Relaxed structures from a DFT study of Si on Ru's site at the basal ⟨a⟩ edge dislocation in Ru (P63/mmc)

They can include metastable forms and reference structures, such as a clean host or a free molecule. Learned potentials proposed many of the starting structures, and made any amorphous part.

The defect in the dipole's cell (Ru743Si), relaxed in PBEsol with the first 504 atoms held:
744
Lattice="41.8698 0 0 0.0729 25.5336 2.3305 0 0 9.3219" pbc="T T T"
Ru 9.901 5.577 0.554
Ru 4.471 1.298 0.74
Ru 15.733 1.311 0.733
Ru 7.262 1.406 0.698
Ru 10.095 1.443 0.69
Ru 12.938 1.419 0.696
Ru 4.173 5.471 0.749
Ru 16.022 5.474 0.738
Ru 7.103 5.578 0.681
Ru 13.245 5.621 0.669
Ru 35.215 0.752 0.82
Ru 37.989 0.869 0.803
Ru 21.319 1.009 0.784
Ru 40.768 1.008 0.784
Ru 1.676 1.15 0.764
Ru 18.534 1.159 0.763
Ru 29.698 4.915 0.788
Ru 32.416 4.92 0.789
Ru 26.981 4.971 0.786
Ru 35.134 4.976 0.785
Ru 24.264 5.072 0.781
Ru 37.849 5.077 0.781
Ru 21.541 5.201 0.775
Ru 40.57 5.202 0.775
Ru 1.43 5.335 0.768
Ru 18.815 5.339 0.767
Ru 8.628 3.496 1.405
Ru 11.547 3.532 1.365
Ru 0.19 3.17 1.537
Ru 20.036 3.173 1.536
Ru 2.963 3.311 1.514
Ru 17.249 3.324 1.504
Ru 5.788 3.47 1.456
Ru 14.428 3.473 1.461
Ru 31.063 7.032 1.546
Ru 25.691 7.139 1.548
Ru 28.376 7.061 1.546
Ru 33.751 7.065 1.547
Ru 36.436 7.144 1.549
Ru 38.963 11.541 1.546
Ru 28.304 2.821 1.577
Ru 31.051 2.791 1.58
Ru 33.801 2.825 1.576
Ru 25.554 2.906 1.566
Ru 36.548 2.911 1.566
Ru 22.799 3.031 1.552
Ru 39.3 3.033 1.553
Ru 23.013 7.254 1.551
Ru 39.115 7.257 1.551
Ru 20.35 7.39 1.56
Ru 41.782 7.389 1.557
Ru 2.553 7.53 1.575
Ru 17.712 7.539 1.58
Ru 5.15 7.698 1.622
Ru 15.136 7.723 1.636
Ru 41.578 11.687 1.561
Ru 2.316 11.837 1.58
Ru 17.971 11.848 1.583
Ru 4.92 11.984 1.602
Ru 15.368 11.998 1.605
Ru 7.533 12.089 1.621
Ru 10.146 12.115 1.636
Ru 12.755 12.094 1.623
Ru 41.43 16 1.55
Ru 2.19 16.139 1.56
Ru 4.835 16.262 1.568
Ru 7.493 16.35 1.574
Ru 15.468 16.273 1.569
Ru 10.153 16.38 1.577
Ru 12.812 16.356 1.575
Ru 7.663 7.888 1.708
Ru 12.62 7.874 1.74
Ru 10.159 7.818 1.769
Ru 11.422 5.6 2.842
Ru 8.68 5.588 2.918
Ru 8.665 1.425 3.028
Ru 11.523 1.447 3.008
Ru 14.332 1.374 3.049
Ru 5.598 5.536 3.048
Ru 36.601 0.806 3.144
Ru 39.378 0.937 3.123
Ru 0.287 1.079 3.105
Ru 19.927 1.083 3.104
Ru 3.072 1.224 3.084
Ru 17.135 1.235 3.081
Ru 5.876 1.366 3.051
Ru 28.34 4.937 3.118
Ru 31.057 4.91 3.119
Ru 33.775 4.941 3.117
Ru 25.622 5.018 3.114
Ru 36.492 5.023 3.114
Ru 22.904 5.135 3.109
Ru 39.209 5.138 3.109
Ru 0.062 5.268 3.103
Ru 20.179 5.269 3.102
Ru 2.804 5.402 3.094
Ru 17.424 5.408 3.087
Ru 14.637 5.551 3.055
Ru 36.386 9.271 3.089
Ru 39.031 9.393 3.096
Ru 20.483 9.535 3.108
Ru 41.662 9.532 3.106
Ru 2.405 9.682 3.123
Ru 17.877 9.694 3.126
Ru 38.906 13.695 3.076
Ru 41.514 13.845 3.095
Ru 2.259 13.991 3.11
Ru 18.035 14.002 3.112
Ru 4.883 14.128 3.126
Ru 15.413 14.139 3.127
Ru 7.516 14.218 3.138
Ru 12.781 14.225 3.141
Ru 10.149 14.255 3.145
Ru 41.309 18.143 3.099
Ru 2.106 18.274 3.105
Ru 4.784 18.389 3.108
Ru 15.529 18.399 3.109
Ru 7.47 18.469 3.11
Ru 10.157 18.503 3.111
Ru 12.845 18.476 3.11
Ru 41.029 22.362 3.119
Ru 1.918 22.499 3.104
Ru 18.419 22.509 3.104
Ru 4.67 22.621 3.091
Ru 15.664 22.633 3.09
Ru 7.418 22.709 3.08
Ru 10.166 22.745 3.076
Ru 12.916 22.717 3.08
Ru 4.992 9.849 3.151
Ru 15.295 9.866 3.158
Ru 7.577 9.971 3.202
Ru 10.145 9.992 3.228
Ru 12.716 9.982 3.209
Ru 10.095 3.496 3.707
Ru 12.965 3.523 3.729
Ru 4.374 3.387 3.818
Ru 15.847 3.402 3.819
Ru 7.219 3.535 3.766
Ru 6.004 24.78 3.836
Ru 14.339 24.794 3.835
Ru 8.776 24.852 3.818
Ru 11.563 24.857 3.816
Ru 29.679 2.797 3.911
Ru 32.426 2.8 3.909
Ru 26.929 2.857 3.902
Ru 35.174 2.863 3.902
Ru 24.178 2.965 3.89
Ru 37.924 2.969 3.89
Ru 21.42 3.101 3.875
Ru 40.679 3.101 3.876
Ru 1.574 3.241 3.858
Ru 18.645 3.248 3.851
Ru 29.719 7.038 3.877
Ru 32.407 7.041 3.877
Ru 27.032 7.095 3.877
Ru 35.094 7.098 3.878
Ru 24.351 7.192 3.88
Ru 37.776 7.198 3.88
Ru 21.679 7.32 3.885
Ru 40.451 7.322 3.884
Ru 1.236 7.458 3.894
Ru 19.028 7.463 3.896
Ru 3.858 7.61 3.922
Ru 16.419 7.627 3.931
Ru 37.652 11.47 3.869
Ru 40.271 11.614 3.884
Ru 1.012 11.762 3.901
Ru 19.273 11.769 3.903
Ru 3.618 11.914 3.922
Ru 16.671 11.926 3.925
Ru 6.225 12.043 3.942
Ru 14.065 12.057 3.946
Ru 40.121 15.926 3.873
Ru 0.873 16.07 3.886
Ru 3.511 16.205 3.895
Ru 16.792 16.215 3.895
Ru 6.163 16.311 3.901
Ru 14.141 16.321 3.902
Ru 8.823 16.374 3.906
Ru 11.482 16.376 3.906
Ru 39.795 20.197 3.889
Ru 0.649 20.329 3.881
Ru 3.369 20.455 3.876
Ru 16.955 20.466 3.876
Ru 6.086 20.557 3.871
Ru 8.803 20.618 3.868
Ru 11.521 20.618 3.868
Ru 14.239 20.567 3.871
Ru 39.541 24.381 3.892
Ru 0.451 24.524 3.873
Ru 19.899 24.53 3.872
Ru 3.228 24.663 3.855
Ru 17.116 24.674 3.852
Ru 6.408 7.809 3.983
Ru 13.884 7.835 4.021
Ru 8.841 12.116 3.961
Ru 11.449 12.112 3.962
Ru 8.9 7.882 4.086
Ru 11.399 7.853 4.086
Ru 10.269 5.571 5.209
Ru 13.051 5.58 5.301
Ru 21.319 1.009 5.445
Ru 40.768 1.008 5.445
Ru 1.677 1.151 5.426
Ru 18.533 1.158 5.423
Ru 4.471 1.296 5.399
Ru 15.732 1.314 5.398
Ru 7.263 1.408 5.362
Ru 10.099 1.441 5.35
Ru 12.938 1.415 5.354
Ru 29.699 4.918 5.45
Ru 32.417 4.917 5.449
Ru 26.981 4.971 5.446
Ru 35.133 4.976 5.447
Ru 24.264 5.072 5.442
Ru 37.85 5.078 5.442
Ru 21.542 5.2 5.436
Ru 40.57 5.203 5.437
Ru 1.424 5.335 5.429
Ru 18.805 5.34 5.428
Ru 4.2 5.466 5.408
Ru 16.055 5.485 5.403
Ru 6.974 5.611 5.356
Ru 35.058 9.222 5.416
Ru 37.711 9.328 5.423
Ru 21.794 9.461 5.431
Ru 40.349 9.462 5.431
Ru 1.101 9.605 5.444
Ru 19.177 9.613 5.447
Ru 40.21 13.77 5.416
Ru 0.951 13.918 5.433
Ru 3.57 14.062 5.449
Ru 39.986 18.074 5.423
Ru 0.77 18.21 5.434
Ru 3.444 18.335 5.437
Ru 16.87 18.346 5.438
Ru 6.126 18.435 5.439
Ru 14.188 18.442 5.44
Ru 8.813 18.493 5.441
Ru 11.502 18.498 5.441
Ru 0.54 22.431 5.442
Ru 3.295 22.563 5.428
Ru 17.041 22.574 5.428
Ru 6.044 22.671 5.416
Ru 8.793 22.734 5.408
Ru 11.54 22.739 5.406
Ru 14.29 22.681 5.415
Ru 35.215 0.753 5.481
Ru 37.99 0.869 5.463
Ru 3.703 9.761 5.466
Ru 16.585 9.782 5.469
Ru 6.28 9.925 5.505
Ru 14.003 9.938 5.516
Ru 16.725 14.076 5.45
Ru 6.198 14.183 5.463
Ru 8.833 14.246 5.474
Ru 14.098 14.19 5.466
Ru 11.465 14.251 5.474
Ru 39.644 22.291 5.46
Ru 8.864 9.995 5.552
Ru 11.425 9.997 5.553
Ru 8.654 3.524 6.037
Ru 5.778 3.46 6.131
Ru 11.563 3.492 6.06
Ru 14.411 3.491 6.104
Ru 10.173 24.868 6.145
Ru 28.303 2.821 6.237
Ru 31.052 2.791 6.241
Ru 33.8 2.825 6.238
Ru 25.555 2.905 6.227
Ru 36.549 2.911 6.227
Ru 22.8 3.03 6.213
Ru 39.301 3.033 6.214
Ru 0.189 3.17 6.199
Ru 20.034 3.174 6.195
Ru 2.968 3.313 6.171
Ru 17.253 3.323 6.17
Ru 31.063 7.032 6.207
Ru 25.691 7.139 6.209
Ru 28.375 7.061 6.207
Ru 33.75 7.065 6.208
Ru 36.436 7.144 6.209
Ru 23.013 7.254 6.212
Ru 39.115 7.258 6.212
Ru 20.35 7.39 6.219
Ru 41.782 7.389 6.219
Ru 2.556 7.528 6.234
Ru 17.717 7.541 6.242
Ru 38.963 11.541 6.207
Ru 41.578 11.687 6.222
Ru 2.316 11.837 6.241
Ru 17.971 11.849 6.244
Ru 41.43 15.999 6.211
Ru 2.19 16.139 6.221
Ru 4.835 16.262 6.229
Ru 7.493 16.349 6.235
Ru 15.468 16.273 6.23
Ru 10.152 16.38 6.238
Ru 12.812 16.356 6.235
Ru 41.158 20.264 6.215
Ru 2.01 20.394 6.209
Ru 18.316 20.404 6.209
Ru 4.727 20.509 6.204
Ru 15.597 20.52 6.204
Ru 7.445 20.594 6.2
Ru 10.162 20.626 6.198
Ru 12.879 20.6 6.2
Ru 38.146 24.308 6.234
Ru 40.931 24.453 6.213
Ru 1.84 24.595 6.194
Ru 18.507 24.604 6.193
Ru 4.617 24.726 6.174
Ru 15.727 24.736 6.174
Ru 7.388 24.823 6.159
Ru 12.949 24.831 6.153
Ru 5.148 7.696 6.282
Ru 15.139 7.734 6.302
Ru 4.92 11.984 6.263
Ru 15.369 11.998 6.266
Ru 7.533 12.088 6.28
Ru 10.145 12.115 6.297
Ru 12.755 12.094 6.286
Ru 10.139 7.82 6.431
Ru 7.669 7.877 6.381
Ru 12.633 7.89 6.387
Ru 8.727 5.606 7.514
Ru 11.46 5.591 7.553
Ru 3.073 1.223 7.745
Ru 17.135 1.237 7.741
Ru 5.872 1.363 7.715
Ru 8.673 1.441 7.674
Ru 11.529 1.432 7.689
Ru 14.325 1.382 7.705
Ru 5.578 5.539 7.727
Ru 14.614 5.551 7.693
Ru 38.906 13.695 7.737
Ru 7.418 22.709 7.742
Ru 10.167 22.744 7.737
Ru 12.915 22.716 7.74
Ru 36.601 0.808 7.803
Ru 39.378 0.937 7.785
Ru 0.286 1.079 7.766
Ru 19.926 1.083 7.765
Ru 28.34 4.937 7.779
Ru 31.057 4.91 7.78
Ru 33.775 4.941 7.779
Ru 25.622 5.018 7.775
Ru 36.492 5.023 7.775
Ru 22.904 5.135 7.77
Ru 39.209 5.138 7.77
Ru 0.06 5.268 7.764
Ru 20.178 5.269 7.763
Ru 2.807 5.401 7.752
Ru 17.427 5.41 7.752
Ru 36.386 9.271 7.75
Ru 39.031 9.393 7.757
Ru 20.483 9.535 7.768
Ru 41.662 9.532 7.768
Ru 2.405 9.682 7.783
Ru 17.878 9.694 7.788
Ru 4.992 9.846 7.812
Ru 15.296 9.871 7.82
Ru 41.515 13.844 7.756
Ru 2.259 13.991 7.771
Ru 18.035 14.002 7.772
Ru 4.883 14.127 7.786
Ru 15.413 14.14 7.789
Ru 7.516 14.219 7.8
Ru 12.781 14.225 7.801
Ru 10.149 14.255 7.806
Ru 41.309 18.143 7.761
Ru 2.105 18.275 7.767
Ru 4.785 18.389 7.769
Ru 15.53 18.399 7.77
Ru 7.469 18.47 7.771
Ru 10.158 18.503 7.772
Ru 12.845 18.476 7.771
Ru 41.028 22.362 7.781
Ru 1.919 22.499 7.765
Ru 18.419 22.508 7.765
Ru 4.671 22.622 7.751
Ru 15.664 22.633 7.752
Ru 7.572 9.978 7.861
Ru 10.147 9.992 7.889
Ru 12.711 9.979 7.872
Ru 7.233 3.523 8.403
Ru 10.09 3.501 8.373
Ru 12.978 3.547 8.415
Ru 21.419 3.101 8.536
Ru 40.678 3.101 8.538
Ru 1.576 3.241 8.517
Ru 18.647 3.249 8.515
Ru 4.365 3.387 8.488
Ru 15.836 3.402 8.469
Ru 29.719 7.039 8.538
Ru 32.407 7.04 8.538
Ru 27.032 7.094 8.539
Ru 35.094 7.1 8.539
Ru 24.351 7.193 8.541
Ru 37.776 7.197 8.541
Ru 21.679 7.32 8.545
Ru 40.451 7.322 8.545
Ru 37.652 11.469 8.53
Ru 40.271 11.614 8.545
Ru 40.12 15.926 8.534
Ru 0.873 16.071 8.547
Ru 39.789 20.197 8.549
Ru 0.649 20.33 8.542
Ru 3.37 20.455 8.537
Ru 16.956 20.466 8.537
Ru 6.086 20.557 8.532
Ru 8.803 20.615 8.529
Ru 11.521 20.622 8.529
Ru 14.238 20.566 8.532
Ru 0.45 24.524 8.534
Ru 19.899 24.531 8.533
Ru 3.229 24.663 8.515
Ru 17.116 24.675 8.513
Ru 6.003 24.781 8.498
Ru 8.778 24.85 8.479
Ru 14.338 24.793 8.495
Ru 11.565 24.858 8.479
Ru 29.678 2.797 8.571
Ru 32.425 2.8 8.572
Ru 26.929 2.857 8.563
Ru 35.175 2.863 8.563
Ru 24.178 2.964 8.551
Ru 37.923 2.969 8.551
Ru 1.237 7.458 8.554
Ru 19.03 7.463 8.559
Ru 3.858 7.607 8.583
Ru 16.42 7.631 8.595
Ru 1.012 11.762 8.562
Ru 19.273 11.769 8.564
Ru 3.618 11.912 8.583
Ru 16.671 11.928 8.587
Ru 6.224 12.047 8.604
Ru 8.841 12.112 8.62
Ru 11.449 12.118 8.625
Ru 14.064 12.053 8.607
Ru 3.511 16.204 8.556
Ru 16.792 16.216 8.557
Ru 6.163 16.312 8.562
Ru 14.141 16.32 8.564
Ru 8.823 16.373 8.567
Ru 11.483 16.377 8.567
Ru 39.541 24.382 8.554
Ru 6.411 7.811 8.66
Ru 13.888 7.837 8.66
Ru 8.905 7.877 8.739
Ru 11.405 7.865 8.753
Ru 35.058 9.221 10.077
Ru 37.71 9.328 10.084
Ru 21.794 9.461 10.093
Ru 40.349 9.461 10.092
Ru 1.102 9.605 10.105
Ru 19.177 9.613 10.107
Ru 3.701 9.763 10.126
Ru 16.581 9.779 10.133
Ru 40.21 13.77 10.077
Ru 0.951 13.918 10.094
Ru 3.57 14.063 10.11
Ru 16.725 14.075 10.112
Ru 6.198 14.181 10.124
Ru 8.833 14.248 10.134
Ru 11.465 14.249 10.136
Ru 14.098 14.192 10.126
Ru 39.985 18.074 10.086
Ru 0.77 18.21 10.094
Ru 3.444 18.335 10.098
Ru 16.87 18.346 10.099
Ru 6.126 18.434 10.101
Ru 14.188 18.444 10.101
Ru 8.813 18.495 10.102
Ru 11.502 18.497 10.102
Ru 39.642 22.291 10.123
Ru 0.54 22.431 10.102
Ru 3.295 22.563 10.089
Ru 17.041 22.575 10.089
Ru 6.044 22.671 10.077
Ru 8.793 22.735 10.068
Ru 11.541 22.739 10.069
Ru 14.289 22.68 10.076
Ru 6.283 9.923 10.167
Ru 14.004 9.938 10.177
Ru 8.863 10.001 10.21
Ru 11.424 9.991 10.218
Ru 4.617 24.724 10.837
Ru 15.725 24.739 10.833
Ru 7.392 24.823 10.816
Ru 12.953 24.833 10.817
Ru 10.167 24.869 10.807
Ru 41.159 20.264 10.876
Ru 2.01 20.394 10.87
Ru 18.316 20.404 10.87
Ru 4.728 20.509 10.865
Ru 15.597 20.52 10.865
Ru 7.445 20.593 10.861
Ru 10.162 20.626 10.859
Ru 12.88 20.6 10.861
Ru 38.145 24.309 10.896
Ru 40.932 24.453 10.874
Ru 1.84 24.595 10.855
Ru 18.506 24.604 10.854
Ru 26.881 0.745 0.821
Ru 29.655 0.674 0.837
Ru 32.439 0.683 0.837
Ru 24.103 0.864 0.803
Ru 31.066 15.541 1.431
Ru 28.439 11.309 1.518
Ru 31.073 11.288 1.512
Ru 33.706 11.316 1.519
Ru 25.808 11.408 1.532
Ru 36.338 11.407 1.532
Ru 23.187 11.54 1.549
Ru 28.515 15.542 1.472
Ru 33.646 15.554 1.46
Ru 25.94 15.684 1.518
Ru 36.224 15.689 1.507
Ru 23.355 15.85 1.54
Ru 38.815 15.852 1.534
Ru 20.576 11.693 1.564
Ru 20.744 16.005 1.554
Ru 18.114 16.151 1.562
Si 28.603 17.696 2.898
Ru 31.036 17.69 2.89
Ru 33.527 17.662 2.929
Ru 28.464 13.441 3.04
Ru 31.074 13.406 3.026
Ru 33.688 13.446 3.04
Ru 36.06 17.843 3.041
Ru 26.179 17.854 3.046
Ru 25.492 0.799 3.142
Ru 22.712 0.936 3.124
Ru 28.408 9.191 3.082
Ru 31.069 9.152 3.08
Ru 33.728 9.185 3.084
Ru 25.751 9.265 3.088
Ru 23.109 9.389 3.097
Ru 25.852 13.537 3.061
Ru 36.299 13.552 3.056
Ru 23.253 13.694 3.08
Ru 20.649 13.851 3.097
Ru 23.538 18.003 3.079
Ru 38.663 18.003 3.084
Ru 20.884 18.15 3.103
Ru 18.209 18.285 3.107
Ru 23.964 22.22 3.145
Ru 38.252 22.219 3.146
Ru 21.187 22.365 3.123
Ru 28.271 0.704 3.161
Ru 31.044 0.662 3.169
Ru 33.829 0.71 3.157
Ru 26.808 22.042 3.206
Ru 35.442 22.075 3.182
Ru 29.643 22.026 3.251
Ru 32.568 22.004 3.276
Ru 29.756 11.277 3.846
Ru 32.39 11.287 3.845
Ru 29.78 15.514 3.768
Ru 32.346 15.542 3.764
Ru 27.228 15.574 3.825
Ru 34.932 15.615 3.814
Ru 27.121 11.342 3.856
Ru 35.023 11.351 3.856
Ru 24.494 11.46 3.87
Ru 21.88 11.615 3.886
Ru 24.654 15.767 3.852
Ru 37.513 15.774 3.851
Ru 22.053 15.931 3.877
Ru 19.432 16.08 3.887
Ru 25.162 20.058 3.916
Ru 37.02 20.068 3.907
Ru 22.417 20.197 3.892
Ru 19.68 20.337 3.882
Ru 25.488 24.224 3.916
Ru 36.747 24.238 3.918
Ru 22.685 24.382 3.893
Ru 28.149 19.863 3.974
Ru 34.255 19.918 3.958
Ru 28.281 24.117 3.956
Ru 31.114 24.083 3.961
Ru 33.954 24.124 3.951
Ru 30.947 19.953 4.09
Ru 29.788 17.695 5.22
Ru 32.294 17.653 5.219
Ru 34.798 17.729 5.343
Ru 27.08 9.211 5.418
Ru 29.737 9.157 5.413
Ru 32.399 9.16 5.412
Ru 24.428 9.322 5.423
Ru 29.77 13.412 5.36
Ru 32.377 13.419 5.357
Ru 27.155 13.462 5.385
Ru 34.993 13.493 5.376
Ru 24.551 13.612 5.396
Ru 37.602 13.62 5.396
Ru 21.951 13.772 5.418
Ru 19.342 13.926 5.435
Ru 27.312 17.676 5.389
Ru 24.803 17.913 5.399
Ru 37.355 17.924 5.394
Ru 22.195 18.075 5.431
Ru 19.546 18.219 5.435
Ru 19.799 22.438 5.442
Ru 26.881 0.742 5.479
Ru 29.656 0.677 5.497
Ru 32.441 0.681 5.497
Ru 24.102 0.865 5.464
Ru 34.006 22.001 5.541
Ru 25.37 22.136 5.493
Ru 36.846 22.146 5.497
Ru 22.574 22.292 5.464
Ru 28.25 21.991 5.559
Ru 31.121 22.03 5.602
Ru 28.507 15.541 6.122
Ru 31.07 15.539 6.088
Ru 33.636 15.566 6.117
Ru 28.439 11.314 6.18
Ru 31.073 11.274 6.175
Ru 33.706 11.316 6.18
Ru 25.805 11.396 6.197
Ru 36.338 11.406 6.192
Ru 23.185 11.538 6.21
Ru 20.576 11.693 6.225
Ru 25.92 15.666 6.177
Ru 36.224 15.688 6.167
Ru 23.346 15.846 6.201
Ru 38.814 15.851 6.194
Ru 20.74 16.005 6.215
Ru 18.113 16.15 6.223
Ru 23.793 20.131 6.229
Ru 38.416 20.129 6.223
Ru 21.042 20.27 6.217
Ru 24.083 24.303 6.235
Ru 21.291 24.456 6.213
Ru 26.586 19.992 6.259
Ru 35.62 20 6.267
Ru 29.691 24.079 6.303
Ru 32.551 24.106 6.284
Ru 26.892 24.161 6.263
Ru 35.343 24.169 6.265
Ru 32.577 19.948 6.368
Ru 29.775 19.939 6.457
Ru 31.039 17.697 7.536
Ru 33.547 17.649 7.618
Ru 28.6 17.653 7.601
Ru 28.408 9.179 7.744
Ru 31.068 9.154 7.742
Ru 33.728 9.185 7.744
Ru 28.463 13.443 7.701
Ru 31.074 13.416 7.683
Ru 33.687 13.446 7.697
Ru 25.852 13.539 7.722
Ru 36.3 13.551 7.716
Ru 23.253 13.693 7.742
Ru 26.102 17.812 7.682
Ru 36.063 17.838 7.694
Ru 38.666 18.001 7.743
Ru 28.266 0.701 7.819
Ru 31.051 0.666 7.829
Ru 33.825 0.71 7.822
Ru 25.494 0.801 7.805
Ru 22.711 0.936 7.784
Ru 25.752 9.266 7.751
Ru 23.109 9.39 7.758
Ru 20.647 13.849 7.759
Ru 23.517 18.003 7.751
Ru 20.876 18.149 7.762
Ru 18.209 18.284 7.769
Ru 26.79 22.065 7.85
Ru 23.969 22.215 7.812
Ru 38.255 22.221 7.802
Ru 21.183 22.366 7.782
Ru 29.671 21.997 7.946
Ru 32.594 22.034 7.902
Ru 35.434 22.066 7.858
Ru 29.797 15.534 8.433
Ru 32.354 15.531 8.432
Ru 27.122 11.342 8.517
Ru 29.757 11.285 8.504
Ru 32.388 11.288 8.507
Ru 35.023 11.354 8.516
Ru 24.495 11.465 8.533
Ru 21.88 11.615 8.548
Ru 27.219 15.594 8.48
Ru 34.934 15.613 8.472
Ru 24.646 15.763 8.525
Ru 37.518 15.771 8.514
Ru 22.049 15.929 8.538
Ru 19.43 16.079 8.55
Ru 19.68 20.337 8.544
Ru 27.976 19.922 8.635
Ru 34.124 19.959 8.629
Ru 25.197 20.059 8.575
Ru 37.049 20.061 8.567
Ru 22.407 20.2 8.553
Ru 28.283 24.115 8.617
Ru 31.125 24.086 8.622
Ru 33.955 24.127 8.616
Ru 25.485 24.228 8.579
Ru 36.748 24.236 8.577
Ru 22.684 24.38 8.553
Ru 31.345 19.942 8.743
Ru 29.839 17.696 9.852
Ru 32.312 17.653 9.913
Ru 29.773 13.405 10.02
Ru 32.378 13.426 10.023
Ru 27.158 13.481 10.042
Ru 34.996 13.488 10.036
Ru 27.363 17.711 9.989
Ru 34.803 17.725 9.98
Ru 27.079 9.215 10.078
Ru 29.739 9.157 10.073
Ru 32.397 9.163 10.074
Ru 24.429 9.323 10.085
Ru 24.556 13.616 10.064
Ru 37.603 13.622 10.058
Ru 21.953 13.773 10.081
Ru 19.343 13.927 10.097
Ru 24.821 17.917 10.077
Ru 37.358 17.926 10.059
Ru 22.202 18.078 10.088
Ru 19.547 18.218 10.098
Ru 22.57 22.292 10.123
Ru 19.8 22.438 10.104
Ru 28.235 21.993 10.216
Ru 33.989 22.011 10.229
Ru 25.378 22.141 10.163
Ru 36.855 22.146 10.15
Ru 31.127 22.02 10.254
Ru 26.584 19.995 10.926
Ru 35.641 19.995 10.908
Ru 23.795 20.132 10.888
Ru 38.413 20.13 10.887
Ru 21.043 20.27 10.879
Ru 29.692 24.103 10.948
Ru 26.892 24.155 10.931
Ru 35.347 24.171 10.923
Ru 24.082 24.306 10.895
Ru 21.291 24.456 10.874
Ru 32.542 24.089 10.961
Ru 32.521 19.935 11.1
Ru 29.786 19.955 11.052
